Relaxed crystal structures

Cs2ZnTe2 (Ibam), relaxed in HSE06:
{"group": "Ibam", "cell": {"a": 7.917, "b": 15.314, "c": 7.213}, "sites": [["Cs", "8j", 0.179, 0.3568, 0], ["Zn", "4a", 0, 0, 0.25], ["Te", "8j", 0.1759, 0.0973, 0]]}

CsZnAuTe2 (Cmme), relaxed in HSE06:
{"group": "Cmme", "cell": {"a": 6.794, "b": 14.704, "c": 7.2}, "sites": [["Cs", "4g", 0, 0.25, 0.7353], ["Zn", "4a", 0.25, 0, 0], ["Au", "4d", 0, 0, 0.5], ["Te", "8m", 0, 0.1015, 0.2053]]}

RbZnAuTe2 (Pbcm), relaxed in HSE06:
{"group": "Pbcm", "cell": {"a": 7.323, "b": 14.444, "c": 6.563}, "sites": [["Rb", "4d", 0.751, 0.4806, 0.25], ["Zn", "4c", 0.0782, 0.25, 0], ["Au", "4d", 0.5705, 0.2463, 0.25], ["Te", "4d", 0.2854, 0.3544, 0.25], ["Te", "4d", 0.8678, 0.1472, 0.25]]}

CsZnGaSb2 (I-4m2), relaxed in HSE06:
{"group": "I-4m2", "cell": {"a": 4.405, "c": 16.489}, "sites": [["Cs", "2a", 0, 0, 0], ["Zn", "2c", 0, 0.5, 0.25], ["Ga", "2d", 0, 0.5, 0.75], ["Sb", "4e", 0, 0, 0.3505]]}

Cs2Hg2ZnSnSb4 (C222), relaxed in HSE06:
{"group": "C222", "cell": {"a": 6.977, "b": 15.718, "c": 7.144}, "sites": [["Cs", "4k", 0.25, 0.25, 0.744], ["Zn", "2a", 0, 0, 0], ["Sn", "2b", 0.5, 0, 0], ["Hg", "4f", 0.2492, 0, 0.5], ["Sb", "8l", 0.2462, 0.106, 0.2048]]}

Rb2Hg2ZnSnSb4 (P21212), relaxed in HSE06:
{"group": "P2_12_12", "cell": {"a": 6.768, "b": 15.424, "c": 7.217}, "sites": [["Rb", "4c", 0.2593, 0.2354, 0.7515], ["Zn", "2a", 0, 0, 0.0613], ["Sn", "2b", 0, 0.5, 0.9376], ["Hg", "4c", 0.2501, 0.9929, 0.5548], ["Sb", "4c", 0.2464, 0.1082, 0.273], ["Sb", "4c", 0.2459, 0.8901, 0.8568]]}

Cs2Cd2ZnSnSb4 (C222), relaxed in HSE06:
{"group": "C222", "cell": {"a": 6.891, "b": 16.016, "c": 7.05}, "sites": [["Cs", "4k", 0.25, 0.25, 0.7454], ["Zn", "2a", 0, 0, 0], ["Sn", "2b", 0.5, 0, 0], ["Cd", "4f", 0.249, 0, 0.5], ["Sb", "8l", 0.2465, 0.1069, 0.205]]}

Cs2HgCdZnSnSb4 (C222), relaxed in HSE06:
{"group": "C222", "cell": {"a": 6.936, "b": 15.905, "c": 14.202}, "sites": [["Cs", "4k", 0.25, 0.25, 0.1236], ["Cs", "4k", 0.25, 0.25, 0.6224], ["Zn", "4i", 0, 0, 0.2519], ["Sn", "4j", 0, 0.5, 0.2523], ["Hg", "4e", 0.2497, 0, 0], ["Cd", "4f", 0.2494, 0, 0.5], ["Sb", "8l", 0.2469, 0.1074, 0.3535], ["Sb", "8l", 0.2457, 0.8954, 0.1487]]}

Cs2Hg2ZnSnSb4 (Pmn21), relaxed in HSE06:
{"group": "Pmn2_1", "cell": {"a": 4.767, "b": 11.433, "c": 12.445}, "sites": [["Cs", "2a", 0, 0.9865, 0.321], ["Cs", "2a", 0, 0.4904, 0.1635], ["Hg", "2a", 0, 0.8033, 0.6259], ["Hg", "2a", 0, 0.2983, 0.85], ["Zn", "2a", 0, 0.8789, 0.0448], ["Sn", "2a", 0, 0.3634, 0.4451], ["Sb", "2a", 0, 0.2124, 0.629], ["Sb", "2a", 0, 0.7443, 0.8522], ["Sb", "2a", 0, 0.1171, 0.0332], ["Sb", "2a", 0, 0.6138, 0.4479]]}

Cs2Hg2ZnSnSb4 (P42/mcm), relaxed in HSE06:
{"group": "P4_2/mcm", "cell": {"a": 6.543, "c": 16.386}, "sites": [["Cs", "4j", 0.2567, 0.2567, 0.5], ["Zn", "2b", 0, 0, 0.25], ["Sn", "2d", 0.5, 0.5, 0.25], ["Hg", "4e", 0, 0.5, 0.25], ["Sb", "8o", 0.2431, 0.2431, 0.1433]]}

Cs2Cd2ZnSnSb4 (P42/mcm), no spin, relaxed in HSE06:
{"group": "P4_2/mcm", "cell": {"a": 6.536, "c": 16.418}, "sites": [["Cs", "4j", 0.256, 0.256, 0.5], ["Zn", "2b", 0, 0, 0.25], ["Sn", "2d", 0.5, 0.5, 0.25], ["Cd", "4e", 0, 0.5, 0.25], ["Sb", "8o", 0.2461, 0.2461, 0.1435]]}

Cs2Hg2ZnSnSb4 (P3m1), relaxed in HSE06:
{"group": "P3m1", "cell": {"a": 4.731, "c": 19.256}, "sites": [["Hg", "1b", "1/3", "2/3", 0], ["Sb", "1c", "2/3", "1/3", 0.0006], ["Cs", "1a", 0, 0, 0.1558], ["Sb", "1b", "1/3", "2/3", 0.3038], ["Sn", "1c", "2/3", "1/3", 0.366], ["Sb", "1c", "2/3", "1/3", 0.5114], ["Zn", "1b", "1/3", "2/3", 0.5375], ["Sb", "1b", "1/3", "2/3", 0.6849], ["Hg", "1c", "2/3", "1/3", 0.6954], ["Cs", "1a", 0, 0, 0.8427]]}
